Relaxed crystal structures

RbMnF3 (Pm-3m), relaxed in HSE06:
{"group": "Pm-3m", "cell": {"a": 4.258}, "sites": [["Rb", "1b", 0.5, 0.5, 0.5], ["Mn", "1a", 0, 0, 0], ["F", "3d", 0.5, 0, 0]]}

Mn4NF5 (P1), relaxed in r2SCAN+U:
{"group": "P1", "cell": {"a": 5.664, "b": 5.714, "c": 6.148, "alpha": 65.22, "beta": 66.09, "gamma": 62.93}, "sites": [["Mn", "1a", 0, 0, 0], ["Mn", "1a", 0.0715, 0.5556, 0.5272], ["Mn", "1a", 0.3091, 0.3558, 0.0332], ["Mn", "1a", 0.6186, 0.6492, 0.0722], ["N", "1a", 0.2428, 0.6438, 0.1726], ["F", "1a", 0.3069, 0.2194, 0.7642], ["F", "1a", 0.5909, 0.9712, 0.1763], ["F", "1a", 0.7652, 0.3889, 0.7814], ["F", "1a", 0.9219, 0.2828, 0.1986], ["F", "1a", 0.9583, 0.7602, 0.7888]]}

AgMnF5 (C2/c), relaxed in r2SCAN+U:
{"group": "C2/c", "cell": {"a": 8.837, "b": 6.52, "c": 7.663, "beta": 115.64}, "sites": [["Mn", "4a", 0, 0, 0], ["Ag", "4e", 0, 0.517, 0.25], ["F", "4e", 0, 0.9809, 0.25], ["F", "8f", 0.9899, 0.28, 0.0065], ["F", "8f", 0.2294, 0.0144, 0.1152]]}

CuMnF4 (C2/m), relaxed in HSE06:
{"group": "C2/m", "cell": {"a": 6.867, "b": 6.58, "c": 3.344, "beta": 95.46}, "sites": [["Cu", "2a", 0, 0, 0], ["Mn", "2d", 0, 0.5, 0.5], ["F", "4g", 0, 0.2948, 0], ["F", "4i", 0.1959, 0, 0.442]]}
